Relaxed structures: In0.8125Ga0.1875As/Al0.625Ga0.375As0.4375Sb0.5625 on In0.75Al0.25As(001)

Each layer is strained to the substrate's lattice, and an alloy is one quasirandom cell.

Bulk Al0.625Ga0.375As0.4375Sb0.5625, strained in its (001) plane (10 Al, 7 As, 6 Ga and 9 Sb atoms), relaxed in r2SCAN+rVV10:
32
Lattice="8.4584 0 0 0 8.4584 0 0 0 11.7534" pbc="T T T"
Al 4.111 4.235 0.626
Al 0.128 4.351 0.727
Al 0.117 8.341 0.749
Ga 4.142 8.456 0.657
As 2.156 4.266 2.148
Sb 6.316 4.269 2.139
As 2.159 8.424 2.149
Sb 6.316 8.42 2.14
Al 2.129 2.112 3.447
Al 6.346 2.1 3.647
Al 2.227 6.349 3.565
Al 6.209 6.36 3.766
Sb 0.067 2.081 5.115
Sb 4.177 2.101 5.123
Sb 0.044 6.367 5.114
As 4.16 6.366 5.126
Ga 4.198 4.335 6.539
Al 0.011 4.223 6.64
Ga 4.124 8.361 6.622
Ga 0.113 8.451 6.723
Sb 2.149 4.252 8.145
Sb 6.292 4.263 8.141
As 2.153 8.421 8.135
Sb 6.315 8.427 8.132
Ga 2.216 2.014 9.528
Ga 6.219 2.107 9.648
Al 2.13 6.444 9.631
Al 6.337 6.353 9.771
Sb 0.038 2.101 11.037
As 4.166 2.094 11.044
As 0.059 6.362 11.035
As 4.178 6.364 11.044

A superlattice of the two layers (17 Al, 34 As, 12 Ga, 19 In and 14 Sb atoms), relaxed in r2SCAN:
96
Lattice="8.4584 0 0 0 8.4584 0 0 0 35.7056" pbc="T T T"
Ga 4.217 4.326 0.714
In 4.224 8.361 0.707
In 8.453 4.268 0.786
In 8.447 8.42 0.837
As 2.225 4.26 2.167
As 6.221 4.349 2.21
As 6.288 8.34 2.342
As 2.153 8.446 2.294
In 2.177 2.162 3.741
In 6.279 2.153 3.711
In 2.148 6.309 3.787
Ga 6.29 6.303 3.755
As 8.346 6.327 5.146
As 8.451 2.122 5.187
As 4.325 6.247 5.276
As 4.237 2.215 5.35
Ga 4.253 4.246 6.742
In 8.442 4.235 6.724
In 4.246 8.442 6.749
In 8.435 8.445 6.725
As 2.215 4.241 8.154
As 6.249 4.226 8.18
As 6.336 0.005 8.301
As 2.119 8.456 8.274
In 2.162 2.16 9.789
In 6.307 2.158 9.784
In 2.159 6.306 9.778
In 6.303 6.303 9.773
As 8.454 6.321 11.25
As 8.447 2.133 11.281
As 4.254 2.218 11.414
As 4.239 6.248 11.39
Ga 4.262 4.248 12.843
In 8.426 4.245 12.825
In 4.264 8.449 12.843
In 8.421 8.438 12.79
As 2.209 4.225 14.202
As 2.098 0.009 14.288
As 6.255 4.316 14.351
As 6.359 8.364 14.432
In 2.119 2.142 15.783
In 2.134 6.32 15.759
Ga 6.325 6.322 15.839
In 6.343 2.131 15.863
As 8.405 6.314 17.249
As 4.287 6.335 17.278
As 0.041 2.136 17.39
As 4.193 2.116 17.371
Al 0.097 8.411 18.612
Ga 4.162 8.435 18.636
Al 4.159 4.245 18.652
Al 0.084 4.27 18.674
As 2.134 4.271 20.079
As 2.128 8.413 20.054
Sb 6.346 8.428 20.092
Sb 6.337 4.253 20.164
Al 2.127 2.107 21.37
Al 2.195 6.35 21.496
Al 6.35 2.079 21.636
Al 6.231 6.375 21.726
As 4.151 6.373 23.047
Sb 0.085 2.076 23.071
Sb 4.162 2.095 23.069
Sb 0.049 6.372 23.084
Ga 4.193 4.343 24.474
Al 0.015 4.22 24.592
Ga 4.118 8.355 24.563
Ga 0.125 8.454 24.681
Sb 2.151 4.256 26.096
Sb 6.292 4.266 26.085
As 2.158 8.416 26.085
Sb 6.315 8.428 26.072
Ga 2.215 2.009 27.468
Ga 6.214 2.106 27.59
Al 2.131 6.448 27.582
Al 6.34 6.359 27.717
Sb 0.039 2.09 28.982
As 4.161 2.089 28.979
As 0.065 6.38 28.99
As 4.178 6.371 28.985
Al 4.104 4.232 30.296
Ga 4.143 0.002 30.358
Al 0.145 4.35 30.402
Al 0.118 8.347 30.484
As 2.162 4.257 31.834
Sb 6.318 4.267 31.764
As 2.18 8.43 31.879
Sb 6.296 8.419 31.867
Al 2.145 2.129 33.183
Al 6.335 2.147 33.315
Al 2.252 6.325 33.267
Al 6.176 6.305 33.433
Sb 0.024 6.357 34.709
Sb 0.036 2.102 34.78
Sb 4.213 2.209 34.848
As 4.171 6.243 34.847
